Relaxed structures: amorphous Si67B33 oxynitride with 18% N

A learned potential made each cell by melting and quenching, and DFT then relaxed it at 0 K.

A cell of the glass, with its volume free (B13N11O53Si25), relaxed in r2SCAN+rVV10:
102
Lattice="10.9972 0 0 0 10.9972 0 0 0 10.9972" pbc="T T T"
O 2.675 1.251 0.019
O 8.376 7.222 0.213
B 9.929 4.71 0.422
B 2.439 2.517 0.461
B 5.236 5.986 0.488
Si 2.367 6.124 0.728
N 3.966 5.502 0.837
O 0.693 9.558 0.803
B 5.682 1.16 1.001
Si 10.441 10.573 1.024
N 5.827 10.707 1.036
O 9.09 9.646 1.08
O 1.967 7.627 1.153
B 0.754 8.255 1.176
O 5.927 6.903 1.28
O 3.168 2.914 1.542
Si 9.041 8.071 1.457
O 9.585 4.648 1.629
O 10.595 7.559 1.563
O 1.891 5.086 1.936
O 5.704 1.938 2.12
Si 3.436 4.42 2.074
B 5.085 10.075 2.136
O 10.668 0.325 2.411
O 3.808 10.547 2.409
O 7.274 4.014 2.524
O 8.095 7.827 2.747
O 5.597 9.036 2.833
Si 8.817 3.966 2.954
O 9.413 2.51 3.133
Si 5.975 3.194 3.089
N 4.677 4.331 3.306
Si 9.904 1.035 3.629
Si 6.711 8.146 3.582
Si 3.359 0.165 3.854
O 8.571 0.181 3.991
O 2.523 1.584 4.046
O 3.206 6.298 3.967
O 5.969 6.771 4.046
O 9.101 4.95 4.18
Si 4.72 5.773 4.327
O 0.399 6.246 4.423
O 4.866 0.332 4.477
O 6.454 2.542 4.486
O 10.953 1.141 4.809
N 2.214 10.335 4.801
O 7.209 9.037 4.853
Si 1.917 6.453 4.975
Si 10.215 5.459 5.223
Si 1.528 0.935 5.267
Si 5.736 1.356 5.347
Si 7.936 10.424 5.283
O 2.017 7.974 5.396
B 2.315 9.257 5.726
O 10.965 4.208 5.929
O 6.903 0.453 6.021
O 4.741 5.623 5.961
O 4.701 2.152 6.277
N 2.118 5.309 6.285
O 9.486 6.386 6.34
O 9.167 10.132 6.273
N 1.649 1.334 6.826
B 1.047 4.475 6.776
O 2.647 9.456 7.045
Si 3.618 5.416 7.129
B 8.974 6.792 7.542
O 0.114 8.926 7.61
Si 9.568 9.412 7.65
Si 4.661 2.631 7.795
O 8.648 8.084 7.795
B 1 0.973 7.967
O 4.051 4.113 7.966
B 10.658 3.046 8.131
O 9.437 3.728 8.13
N 0.866 3.967 8.115
O 3.382 6.63 8.196
Si 1.565 9.403 8.231
O 6.216 2.503 8.291
N 10.747 1.69 8.435
O 8.802 5.955 8.631
O 3.739 1.639 8.653
O 1.32 10.87 8.847
B 9.439 4.807 8.923
O 9.306 10.411 8.888
B 2.421 6.944 9.128
O 1.974 8.222 9.283
O 6.644 10.912 9.295
Si 9.634 0.897 9.459
Si 6.698 1.545 9.502
Si 1.098 4.452 9.72
O 8.282 1.793 9.776
O 4.207 10.337 9.971
Si 3.943 0.953 10.078
N 1.885 5.913 10.063
N 10.326 4.723 10.158
O 6.261 8.553 10.232
O 5.996 5.88 10.286
Si 5.774 10.073 10.392
N 5.436 1.746 10.687
O 1.554 3.323 10.779
O 10.316 0.71 10.912
Si 6.796 7.203 10.895

A cell of the glass, with its volume free (B12N12O52Si26), relaxed in r2SCAN+rVV10:
102
Lattice="11.3402 0 0 0 11.3402 0 0 0 11.3402" pbc="T T T"
B 0.551 4.483 0.442
O 9.959 7.526 0.528
Si 5.651 7.411 0.634
O 1.524 8.787 0.674
Si 4.627 2.652 0.841
O 6.344 5.957 0.828
O 6.754 8.561 0.928
O 1.069 3.386 1.087
B 7.874 9.272 1.071
O -0.001 5.501 1.162
O 6.035 3.271 1.479
O 2.923 11.332 1.459
Si 10.434 6.627 1.823
O 4.536 7.654 1.773
Si 5.925 4.839 1.946
O 4.299 5.064 2.109
O 3.725 2.328 2.173
Si 1.47 8.178 2.21
O 8.387 9.725 2.243
B 0.566 2.908 2.266
O 2.218 6.751 2.327
Si 2.736 1.119 2.629
Si 3.769 6.515 2.621
O 11.29 7.764 2.609
O 10.744 3.463 2.743
O 9.204 6.104 2.7
N 1.19 1.824 2.957
O 2.136 9.189 3.271
N 6.659 5.325 3.415
B 7.938 9.705 3.538
B 9.796 2.94 3.593
B 1.852 10.432 3.753
O 2.831 0.073 3.899
Si 8.317 5.342 3.855
N 9.927 1.553 4.009
O 8.818 3.794 4.012
O 6.871 8.941 4.028
O 0.53 10.776 3.962
Si 0.247 1.045 4.178
O 4.201 6.577 4.161
Si 5.434 5.592 4.625
N 8.491 10.439 4.649
O 4.786 4.135 4.88
Si 8.811 0.726 5.049
O 7.4 1.475 5.267
O 8.503 6.114 5.274
Si 7.216 9.612 5.534
O 0.658 1.341 5.739
N 6.036 6.312 6.012
Si 4.377 3.274 6.203
O 2.693 3.421 6.23
O 6.225 10.665 6.225
N 4.797 1.725 6.268
Si 6.236 0.999 6.367
O 9.578 0.667 6.496
Si 7.657 6.795 6.532
O 7.657 8.428 6.54
Si 11.07 0.996 7.017
B 2.082 4.188 7.065
O 4.807 4.343 7.444
Si 5.3 5.886 7.492
O 10.753 8.553 7.514
O 9.205 6.676 7.587
O 6.98 1.238 7.817
O 0.212 11.007 7.825
N 1.514 5.005 7.857
B 10.434 7.322 7.962
O 11.016 2.196 8.078
O 9.89 4.218 8.119
O 6.866 6.265 8.124
O 4.169 6.88 8.098
B 9.92 2.911 8.481
Si 10.634 9.869 8.461
O 9.051 10.199 8.703
Si 9.532 5.566 8.923
N 10.98 6.547 9.05
Si 7.395 1.801 9.239
O 8.914 2.356 9.2
Si 1.115 5.606 9.324
B 7.113 5.622 9.422
O 2.563 8.645 9.445
Si 3.556 7.329 9.542
O 6.524 9.488 9.534
O 5.835 5.147 9.739
Si 7.872 10.349 9.832
O 6.341 2.846 9.85
N 8.328 5.523 10.019
O 2.451 6.249 10.07
N 11.266 9.454 10.05
O 7.483 0.512 10.233
B 5.518 3.885 10.16
B 5.385 9.211 10.262
O 0.599 4.509 10.427
N 4.947 7.805 10.461
Si 1.624 9.443 10.502
O 2.254 10.948 10.463
O 4.688 10.18 10.912
O 4.405 3.75 10.969
Si 10.07 8.851 11.049
N 8.64 9.647 11.204
O 4.501 1.295 11.285
Si 3.606 11.295 11.335

A cell of the glass, with its volume free (B13N11O53Si25), relaxed in r2SCAN+rVV10:
102
Lattice="11.0305 0 0 0 11.0305 0 0 0 11.0305" pbc="T T T"
N 3.866 6.986 0.015
O 5.764 8.942 0.136
O 2.498 1.112 0.237
Si 3.7 2.204 0.211
Si 2.868 10.553 0.251
O 5.201 1.646 0.435
B 7.378 5.882 0.529
O 1.634 9.554 0.506
Si 7.094 9.758 0.492
O 1.039 4.102 0.748
O 3.476 3.226 1.427
O 8.149 8.888 1.387
O 6.751 10.912 1.534
O 3.834 10.519 1.608
Si 6.023 1.278 1.785
O 9.165 3.602 1.797
Si 3.682 6.88 1.804
O 9.384 1.286 1.937
B 8.572 2.39 1.881
Si 2.193 4.113 1.874
O 0.343 7.673 1.863
O 7.207 2.358 1.999
N 7.443 5.773 1.968
Si 1.576 8.761 1.965
O 2.764 5.563 2.162
O 5.183 6.578 2.386
N 2.987 8.171 2.499
Si 8.696 4.849 2.729
B 6.407 6.324 2.865
B 9.803 0.543 2.997
O 10.101 5.593 2.987
Si 8.395 9.118 2.993
O 0.971 9.955 2.955
O 5.088 1.113 3.102
O 1.621 3.379 3.228
Si 10.683 7.081 3.198
Si 3.954 10.949 3.201
O 9.095 10.51 3.387
B 1.166 0.136 3.494
O 9.384 7.974 3.509
N 2.48 0.746 3.709
N 10.99 0.91 3.824
O 7.063 9.05 3.927
O 8.016 4.233 4.093
Si 2.361 2.362 4.226
O 6.743 6.558 4.197
O 0.681 7.086 4.434
O 4.391 9.976 4.434
O 3.592 3.1 4.942
O 9.833 3.072 4.967
B 8.476 3.35 5.001
Si 6.924 7.902 5.095
Si 10.746 1.783 5.221
O 2.482 5.494 5.509
O 2.992 8.041 5.499
Si 1.783 6.965 5.595
O 1.303 2.266 5.677
Si 4.216 9.057 5.776
O 7.646 2.703 5.883
Si 3.471 4.336 6.012
O 8.31 7.976 5.978
N 5.654 8.196 6.234
O 4.983 4.827 6.252
O 10.256 1.036 6.559
B 8.9 8.892 6.793
O 10.25 9.138 6.766
N 0.994 7.326 7.073
O 3.903 9.915 7.115
B 0.421 8.703 7.173
Si 1.875 2.276 7.383
Si 7.601 2.555 7.504
N 2.816 3.662 7.467
O 6.602 6.373 7.57
B 5.861 7.574 7.56
O 2.503 0.855 7.681
Si 5.769 4.999 7.661
O 8.14 9.624 7.68
O 7.263 1.049 8.041
N 1.427 9.336 8.04
Si 10.173 1.695 8.065
O 9.087 2.894 8.08
O 6.606 3.684 8.052
B 1.808 7.905 8.141
Si 2.786 10.357 8.201
O 0.57 2.39 8.331
Si 8.164 10.869 8.713
O 4.617 5.146 8.794
O 5.368 7.97 8.779
O 9.657 0.477 8.982
O 2.683 7.435 9.026
Si 3.292 4.234 9.05
O 3.387 10.312 9.73
O 3.656 2.845 9.773
N 2.316 5.215 10.007
N 10.832 5.314 10.085
B 2.912 6.558 10.06
O 7.678 10.355 10.145
Si 5.328 7.592 10.393
B 9.612 5.254 10.475
B 1.011 4.875 10.619
O 8.365 5.247 10.783
O 6.484 6.518 10.787

A cell of the glass, with its volume free (B12N12O52Si26), relaxed in r2SCAN+rVV10:
102
Lattice="11.0833 0 0 0 11.0833 0 0 0 11.0833" pbc="T T T"
O 3.428 10.535 0.141
O 5.712 10.87 0.115
Si 6.935 2.807 0.239
O 7.84 8.455 0.308
O 0.973 10.527 0.307
B 1.541 6.62 0.401
O 5.504 7.26 0.383
Si 9.149 9.395 0.412
Si 0.211 4.271 0.501
Si 8.591 5.313 0.487
N 2.838 7.418 0.568
O 0.358 7.384 0.68
O 7.942 3.888 0.835
O 8.37 10.802 0.782
O 3.167 3.068 0.981
O 1.489 5.254 1.161
Si 6.838 11.06 1.262
Si 4.227 6.969 1.358
N 6.769 1.677 1.566
O 10.98 3.436 1.832
Si 2.822 4.378 1.849
O 4.067 5.363 1.781
N 10.007 8.967 1.837
O 8.927 5.93 1.943
B 10.979 7.899 1.856
O 6.421 10.214 2.596
O 4.437 7.587 2.85
B 6.91 2.095 2.877
B 9.475 9.801 2.925
O 0.399 7.345 3.009
O 6.822 6.617 3.078
O 2.159 3.87 3.223
O 10.008 11.032 3.178
Si 0.535 3.598 3.346
Si 8.241 5.952 3.42
B 7.009 9.432 3.585
O 8.365 9.404 3.639
Si 5.561 7.144 3.936
O 0.237 2.181 4.008
N 6.989 2.432 4.108
O 11.055 4.91 4.101
O 1.327 10.768 4.066
Si 11.053 0.596 4.213
O 8.009 4.589 4.211
Si 10.859 6.534 4.25
O 9.266 6.806 4.331
N 6.182 8.656 4.554
B 7.243 3.629 4.83
O 5.059 5.837 4.838
O 3.985 10.201 5.037
Si 2.422 10.61 5.27
O 0.491 7.146 5.52
O 10.338 0.503 5.664
O 2.434 1.097 5.732
Si 5.183 9.332 5.757
N 6.622 3.896 6.137
Si 5.1 4.73 6.076
O 1.795 9.451 6.229
N 4.445 3.059 6.358
O 4.529 8.029 6.434
B 5.855 2.747 6.671
Si 1.145 8.03 6.677
Si 3.345 1.832 6.859
N 6.043 10.137 7.03
Si 10.323 1.08 7.168
O 0.1 2.443 7.214
O 2.292 7.038 7.233
B 5.511 0.394 7.325
O 4.559 5.602 7.346
O 4.169 0.533 7.412
N 6.305 1.61 7.447
Si 3.877 7.06 7.512
O 8.92 1.608 7.747
B 1.206 3.015 7.71
O 8.655 9.134 7.749
O 0.006 8.296 7.772
O 1.315 4.366 7.924
O 2.299 2.237 8.01
O 10.733 10.891 8.078
Si 7.149 9.534 8.223
Si 10.121 9.409 8.404
Si 7.574 1.359 8.565
O 3.968 7.598 9.038
O 6.609 8.275 9.136
O 7.412 10.899 9.079
Si 1.871 4.69 9.421
O 3.397 4.093 9.657
N 1.786 9.176 9.839
O 7.521 2.202 9.947
N 1.622 6.268 9.945
Si 2.619 7.675 9.951
N 10.192 9.35 10.132
O 4.231 1.471 10.289
O 0.979 3.616 10.348
O 7.654 6.103 10.51
B 0.498 9.57 10.461
Si 6.829 7.516 10.579
Si 4.054 3.038 10.689
B 2.201 10.159 10.849
B 4.457 0.26 10.905
O 10.057 5.048 10.943
O 5.55 3.564 10.997

A cell of the glass, with its volume free (B12N12O52Si26), relaxed in r2SCAN+rVV10:
102
Lattice="11.1606 0 0 0 11.1606 0 0 0 11.1606" pbc="T T T"
O 5.513 10.993 0.237
O 8.143 0.115 0.28
Si 6.737 0.888 0.312
O 3.365 4.076 0.273
B 6.664 4.688 0.26
Si 0.585 10.066 0.304
Si 8.609 9.741 0.364
N 1.441 8.629 0.596
O 10.197 9.766 0.561
Si 1.863 1.514 0.797
O 8.809 3.145 0.831
N 5.615 4.644 0.969
O 1.04 0.17 1.203
B 4.316 4.239 1.292
Si 1.83 7.124 1.356
O 6.62 1.758 1.645
O 8.024 9.068 1.704
O 0.804 5.958 1.884
B 9.573 2.979 1.953
O 10.685 3.737 2.118
O 2.219 2.33 2.156
O 3.834 4.022 2.569
O 2.709 7.423 2.657
O 9.255 7.354 2.686
B 8.814 8.652 2.742
O 9.093 2.061 2.845
B 2.628 3.438 2.878
Si 7.503 1.643 2.984
Si 0.349 4.827 3.009
O 7.909 5.141 3.37
O 7.4 0.132 3.486
O 3.548 9.701 3.749
N 1.678 4.085 3.839
Si 9.001 6.271 3.85
O 9.126 9.441 3.828
O 6.873 2.709 3.997
Si 2.942 8.228 3.995
N 10.453 5.423 4.236
Si 7.404 4.115 4.536
Si 8.052 10.391 4.628
O 4.061 7.351 4.796
N 4.983 0.563 4.883
O 1.602 8.394 4.914
B 4.688 1.813 5.119
Si 3.825 10.597 5.101
B 1.47 4.067 5.303
O 6.176 4.764 5.345
N 8.457 6.962 5.304
O 7.049 9.35 5.37
O 2.366 0.065 5.52
N 4.333 3.034 5.476
O 8.659 3.821 5.528
Si 10.13 4.494 5.684
O 8.673 0.201 5.763
B 5.074 4.117 5.802
N 0.252 3.388 5.874
B 0.87 8.631 6.042
O 2.134 4.935 6.179
Si 7.353 7.962 6.167
O 11.001 7.774 6.292
Si 4.413 7.917 6.273
O 4.174 9.502 6.313
B 1.484 11.038 6.519
Si 9.604 7.062 6.618
O 5.905 7.462 6.682
O 4.62 4.824 7.022
O 10.021 5.525 6.973
N 1.064 9.728 7
O 0.918 0.965 7.107
Si 0.068 2.309 7.213
O 3.338 7.138 7.229
Si 8.511 0.766 7.28
Si 3.101 5.564 7.281
O 9.655 1.906 7.455
N 8.448 8.019 7.499
O 7.01 1.356 7.614
B 4.446 4.147 8.306
O 8.75 10.673 8.285
O 0.622 3.056 8.526
O 5.182 3.093 8.586
Si 8.902 9.107 8.71
Si 0.75 9.338 8.651
Si 5.914 1.654 8.78
N 3.349 4.895 8.857
O 10.454 8.7 8.904
O 4.762 0.512 9.015
O 1.824 8.178 9.053
O 0.877 10.455 9.862
Si 0.332 3.538 10.024
O 9.921 3.956 10.075
O 6.711 1.856 10.176
O 8.181 8.959 10.164
O 1.133 4.907 10.303
O 3.66 9.527 10.326
Si 2.727 5.175 10.44
Si 2.58 8.301 10.482
Si 4.197 11.06 10.452
O 7.756 4.757 10.676
B 8.873 3.951 10.908
O 0.845 2.394 11.042
O 3.145 0.963 11.093
N 2.883 6.728 11.136
